Relaxed structures from a DFT study of ZnCl adsorbed on Rh(111) precovered with 11.9 Zn per nm²

They can include metastable forms and reference structures, such as a clean host or a free molecule. Learned potentials proposed many of the starting structures, and made any amorphous part.

A slab (ClRh64Zn13), relaxed in rev-vdW-DF2 with the first 32 atoms held:
78
Lattice="10.7803 0 0 -5.3901 9.336 0 0 0 22.5" pbc="T T F"
Rh 0 1.556 6
Rh 2.695 1.556 6
Rh 5.39 1.556 6
Rh 8.085 1.556 6
Rh -1.347 3.89 6
Rh 1.347 3.89 6
Rh 4.043 3.89 6
Rh 6.738 3.89 6
Rh -2.695 6.224 6
Rh 0 6.224 6
Rh 2.695 6.224 6
Rh 5.39 6.224 6
Rh -4.043 8.558 6
Rh -1.348 8.558 6
Rh 1.348 8.558 6
Rh 4.043 8.558 6
Rh 1.347 0.778 8.2
Rh 4.043 0.778 8.2
Rh 6.738 0.778 8.2
Rh 9.433 0.778 8.2
Rh 0 3.112 8.2
Rh 2.695 3.112 8.2
Rh 5.39 3.112 8.2
Rh 8.085 3.112 8.2
Rh -1.347 5.446 8.2
Rh 1.347 5.446 8.2
Rh 4.043 5.446 8.2
Rh 6.738 5.446 8.2
Rh -2.695 7.78 8.2
Rh 0 7.78 8.2
Rh 2.695 7.78 8.2
Rh 5.39 7.78 8.2
Rh 5.387 0.005 10.371
Rh 8.095 0.001 10.386
Rh 1.35 2.334 10.355
Rh 4.041 2.336 10.38
Rh 6.736 2.336 10.377
Rh 9.432 2.331 10.373
Rh -2.695 4.67 10.379
Rh -0.004 4.666 10.368
Rh 2.696 4.668 10.376
Rh 5.391 4.666 10.371
Rh -4.041 7.004 10.381
Rh -1.35 7.003 10.369
Rh 1.351 7.002 10.379
Rh 4.042 7.004 10.373
Rh -2.703 9.33 10.378
Rh 5.391 9.33 10.378
Rh -0.005 1.57 12.546
Rh 6.727 3.898 12.544
Rh 2.682 1.559 12.563
Rh 5.403 1.577 12.593
Rh 8.06 1.583 12.587
Rh -1.38 3.901 12.585
Rh 1.335 3.883 12.552
Rh 4.065 3.901 12.602
Rh -2.694 6.204 12.586
Rh -0.005 6.221 12.573
Rh 2.698 6.22 12.6
Rh 5.392 6.202 12.557
Rh -4.05 8.546 12.637
Rh -1.354 8.566 12.562
Rh 1.34 8.569 12.581
Rh 4.043 8.554 12.607
Zn 2.708 0.01 14.706
Zn -0.023 0.093 14.679
Zn 5.4 0.061 14.688
Zn 8.051 0.076 14.684
Zn 1.336 2.346 14.706
Zn 4.13 2.388 14.663
Zn 9.316 2.411 14.661
Zn 2.683 4.617 14.668
Zn -0.067 4.655 14.678
Zn 6.816 6.693 14.668
Zn -1.349 6.987 14.671
Zn 1.33 7.007 14.709
Zn 4.029 6.952 14.687
Cl 5.46 6.434 16.542

A slab (ClRh64Zn13), relaxed in rev-vdW-DF2 with the first 32 atoms held:
78
Lattice="10.7803 0 0 -5.3901 9.336 0 0 0 22.5" pbc="T T F"
Rh 0 1.556 6
Rh 2.695 1.556 6
Rh 5.39 1.556 6
Rh 8.085 1.556 6
Rh -1.347 3.89 6
Rh 1.347 3.89 6
Rh 4.043 3.89 6
Rh 6.738 3.89 6
Rh -2.695 6.224 6
Rh 0 6.224 6
Rh 2.695 6.224 6
Rh 5.39 6.224 6
Rh -4.043 8.558 6
Rh -1.348 8.558 6
Rh 1.348 8.558 6
Rh 4.043 8.558 6
Rh 1.347 0.778 8.2
Rh 4.043 0.778 8.2
Rh 6.738 0.778 8.2
Rh 9.433 0.778 8.2
Rh 0 3.112 8.2
Rh 2.695 3.112 8.2
Rh 5.39 3.112 8.2
Rh 8.085 3.112 8.2
Rh -1.347 5.446 8.2
Rh 1.347 5.446 8.2
Rh 4.043 5.446 8.2
Rh 6.738 5.446 8.2
Rh -2.695 7.78 8.2
Rh 0 7.78 8.2
Rh 2.695 7.78 8.2
Rh 5.39 7.78 8.2
Rh 2.692 0.002 10.378
Rh 5.386 0.004 10.38
Rh 8.091 0.003 10.378
Rh 1.351 2.331 10.368
Rh 4.043 2.335 10.383
Rh 6.736 2.332 10.377
Rh 9.429 2.336 10.373
Rh -2.694 4.671 10.377
Rh 0.001 4.661 10.378
Rh 2.702 4.666 10.372
Rh 5.389 4.668 10.386
Rh -1.353 7.003 10.38
Rh 1.347 7.002 10.373
Rh 4.048 6.997 10.372
Rh 6.737 7.002 10.383
Rh -5.386 9.334 10.368
Rh -0.007 1.56 12.556
Rh 2.693 1.568 12.584
Rh 5.386 1.564 12.584
Rh 8.063 1.574 12.592
Rh -1.374 3.9 12.592
Rh 1.343 3.887 12.574
Rh 4.045 3.889 12.601
Rh 6.737 3.89 12.552
Rh -2.704 6.224 12.584
Rh -0.007 6.224 12.581
Rh 2.691 6.226 12.573
Rh 5.393 6.223 12.601
Rh -4.054 8.553 12.584
Rh -1.359 8.565 12.585
Rh 1.344 8.564 12.58
Rh 4.043 8.564 12.574
Zn 5.345 2.988 14.637
Zn 6.822 5.548 14.637
Zn 2.684 0.006 14.678
Zn 5.375 0.09 14.669
Zn 8.065 0.051 14.688
Zn 1.363 2.331 14.687
Zn 9.347 2.383 14.66
Zn 2.738 4.635 14.657
Zn -0.054 4.66 14.688
Zn -1.433 6.97 14.669
Zn 1.34 7.007 14.702
Zn 4.092 6.982 14.657
Zn -5.379 9.324 14.687
Cl 6.272 4.159 16.46

A slab (ClRh64Zn13), relaxed in rev-vdW-DF2 with the first 32 atoms held:
78
Lattice="10.7803 0 0 -5.3901 9.336 0 0 0 22.5" pbc="T T F"
Rh 0 1.556 6
Rh 2.695 1.556 6
Rh 5.39 1.556 6
Rh 8.085 1.556 6
Rh -1.347 3.89 6
Rh 1.347 3.89 6
Rh 4.043 3.89 6
Rh 6.738 3.89 6
Rh -2.695 6.224 6
Rh 0 6.224 6
Rh 2.695 6.224 6
Rh 5.39 6.224 6
Rh -4.043 8.558 6
Rh -1.348 8.558 6
Rh 1.348 8.558 6
Rh 4.043 8.558 6
Rh 1.347 0.778 8.2
Rh 4.043 0.778 8.2
Rh 6.738 0.778 8.2
Rh 9.433 0.778 8.2
Rh 0 3.112 8.2
Rh 2.695 3.112 8.2
Rh 5.39 3.112 8.2
Rh 8.085 3.112 8.2
Rh -1.347 5.446 8.2
Rh 1.347 5.446 8.2
Rh 4.043 5.446 8.2
Rh 6.738 5.446 8.2
Rh -2.695 7.78 8.2
Rh 0 7.78 8.2
Rh 2.695 7.78 8.2
Rh 5.39 7.78 8.2
Rh 5.385 0.004 10.378
Rh 8.095 0.002 10.389
Rh 1.349 2.336 10.356
Rh 4.044 2.337 10.38
Rh 6.737 2.334 10.377
Rh 9.429 2.333 10.374
Rh -0.007 4.667 10.371
Rh 2.698 4.668 10.379
Rh 5.394 4.661 10.375
Rh 8.083 4.665 10.382
Rh -4.038 7.005 10.373
Rh -1.351 6.999 10.373
Rh 1.35 7.003 10.383
Rh 4.04 7.001 10.37
Rh -5.389 9.333 10.375
Rh -2.701 9.333 10.376
Rh 5.391 6.219 12.525
Rh -0.005 1.569 12.55
Rh 2.682 1.563 12.561
Rh 5.403 1.577 12.59
Rh 8.06 1.578 12.589
Rh -1.377 3.901 12.591
Rh 1.333 3.886 12.554
Rh 4.06 3.903 12.609
Rh 6.726 3.885 12.58
Rh -2.701 6.225 12.578
Rh -0.005 6.223 12.578
Rh 2.703 6.223 12.613
Rh -4.049 8.549 12.608
Rh -1.359 8.564 12.574
Rh 1.342 8.567 12.586
Rh 4.049 8.552 12.605
Zn 6.791 5.563 14.6
Zn 0.003 0.053 14.678
Zn 5.399 0.053 14.688
Zn 8.064 0.06 14.689
Zn 1.335 2.34 14.705
Zn 4.129 2.383 14.661
Zn 9.322 2.401 14.661
Zn 2.677 4.626 14.674
Zn -0.065 4.662 14.685
Zn -1.425 6.973 14.659
Zn 1.338 7.006 14.71
Zn 4.134 6.957 14.678
Zn -2.706 9.327 14.691
Cl 5.522 6.066 16.465

A slab (ClRh64Zn13), relaxed in rev-vdW-DF2 with the first 32 atoms held:
78
Lattice="10.7803 0 0 -5.3901 9.336 0 0 0 22.5" pbc="T T F"
Rh 0 1.556 6
Rh 2.695 1.556 6
Rh 5.39 1.556 6
Rh 8.085 1.556 6
Rh -1.347 3.89 6
Rh 1.347 3.89 6
Rh 4.043 3.89 6
Rh 6.738 3.89 6
Rh -2.695 6.224 6
Rh 0 6.224 6
Rh 2.695 6.224 6
Rh 5.39 6.224 6
Rh -4.043 8.558 6
Rh -1.348 8.558 6
Rh 1.348 8.558 6
Rh 4.043 8.558 6
Rh 1.347 0.778 8.2
Rh 4.043 0.778 8.2
Rh 6.738 0.778 8.2
Rh 9.433 0.778 8.2
Rh 0 3.112 8.2
Rh 2.695 3.112 8.2
Rh 5.39 3.112 8.2
Rh 8.085 3.112 8.2
Rh -1.347 5.446 8.2
Rh 1.347 5.446 8.2
Rh 4.043 5.446 8.2
Rh 6.738 5.446 8.2
Rh -2.695 7.78 8.2
Rh 0 7.78 8.2
Rh 2.695 7.78 8.2
Rh 5.39 7.78 8.2
Rh 0.004 0.002 10.379
Rh 5.383 0.005 10.383
Rh 8.089 0.005 10.38
Rh -1.348 2.333 10.382
Rh 1.344 2.333 10.368
Rh 4.047 2.337 10.376
Rh 6.737 2.329 10.374
Rh -2.688 4.671 10.375
Rh -0.002 4.663 10.374
Rh 2.7 4.662 10.382
Rh 5.388 4.671 10.375
Rh -1.355 6.995 10.375
Rh 1.342 7.006 10.37
Rh 4.043 7.003 10.378
Rh 6.736 7 10.38
Rh -2.7 9.335 10.368
Rh 6.742 3.896 12.529
Rh -0.013 1.569 12.578
Rh 2.684 1.556 12.556
Rh 5.398 1.569 12.598
Rh 8.078 1.572 12.594
Rh -1.362 3.895 12.59
Rh 1.343 3.888 12.586
Rh 4.058 3.896 12.625
Rh -2.722 6.217 12.587
Rh -0.005 6.224 12.573
Rh 2.688 6.225 12.569
Rh 5.404 6.234 12.596
Rh -4.043 8.543 12.581
Rh -1.362 8.562 12.577
Rh 1.34 8.565 12.582
Rh 4.044 8.565 12.587
Zn 8.115 3.099 14.624
Zn -1.384 6.982 14.648
Zn 0.005 0.003 14.67
Zn 5.413 0.05 14.693
Zn 8.094 0.102 14.666
Zn 1.297 2.318 14.689
Zn 4.04 2.309 14.673
Zn -0.079 4.627 14.661
Zn 2.703 4.672 14.712
Zn 5.581 4.756 14.658
Zn 1.355 7.006 14.703
Zn 4.083 7.01 14.676
Zn -2.73 9.288 14.689
Cl 6.928 3.981 16.442

A slab (ClRh64Zn13), relaxed in rev-vdW-DF2 with the first 32 atoms held:
78
Lattice="10.7803 0 0 -5.3901 9.336 0 0 0 22.5" pbc="T T F"
Rh 0 1.556 6
Rh 2.695 1.556 6
Rh 5.39 1.556 6
Rh 8.085 1.556 6
Rh -1.347 3.89 6
Rh 1.347 3.89 6
Rh 4.043 3.89 6
Rh 6.738 3.89 6
Rh -2.695 6.224 6
Rh 0 6.224 6
Rh 2.695 6.224 6
Rh 5.39 6.224 6
Rh -4.043 8.558 6
Rh -1.348 8.558 6
Rh 1.348 8.558 6
Rh 4.043 8.558 6
Rh 1.347 0.778 8.2
Rh 4.043 0.778 8.2
Rh 6.738 0.778 8.2
Rh 9.433 0.778 8.2
Rh 0 3.112 8.2
Rh 2.695 3.112 8.2
Rh 5.39 3.112 8.2
Rh 8.085 3.112 8.2
Rh -1.347 5.446 8.2
Rh 1.347 5.446 8.2
Rh 4.043 5.446 8.2
Rh 6.738 5.446 8.2
Rh -2.695 7.78 8.2
Rh 0 7.78 8.2
Rh 2.695 7.78 8.2
Rh 5.39 7.78 8.2
Rh 2.695 -0.001 10.376
Rh 5.381 0.001 10.386
Rh 8.092 0.005 10.379
Rh -1.349 2.338 10.382
Rh 1.344 2.337 10.355
Rh 4.046 2.334 10.373
Rh 6.74 2.331 10.372
Rh -0.01 4.668 10.386
Rh 2.699 4.666 10.37
Rh 5.392 4.67 10.374
Rh 8.083 4.663 10.38
Rh -1.347 6.998 10.374
Rh 1.345 7.002 10.384
Rh 4.048 6.999 10.375
Rh 6.734 7.004 10.37
Rh -5.382 9.334 10.373
Rh 6.697 3.878 12.549
Rh -2.722 6.237 12.548
Rh 0.003 1.563 12.562
Rh 2.687 1.571 12.551
Rh 5.401 1.574 12.586
Rh 8.062 1.573 12.589
Rh -1.375 3.902 12.646
Rh 1.353 3.887 12.553
Rh 4.059 3.905 12.588
Rh -0.016 6.228 12.616
Rh 2.696 6.221 12.579
Rh 5.414 6.212 12.581
Rh -4.045 8.543 12.604
Rh -1.363 8.558 12.6
Rh 1.346 8.568 12.585
Rh 4.051 8.563 12.575
Zn 7.777 4.685 14.611
Zn 4.102 6.991 14.643
Zn 2.686 0.06 14.679
Zn 5.42 0.077 14.692
Zn 8.077 0.056 14.691
Zn 1.374 2.338 14.707
Zn 9.404 2.325 14.679
Zn 4.167 2.414 14.662
Zn 0.082 4.635 14.681
Zn 2.788 4.674 14.691
Zn -1.417 7.045 14.692
Zn 1.358 7.014 14.71
Zn -5.369 9.309 14.693
Cl -2.617 5.971 16.5
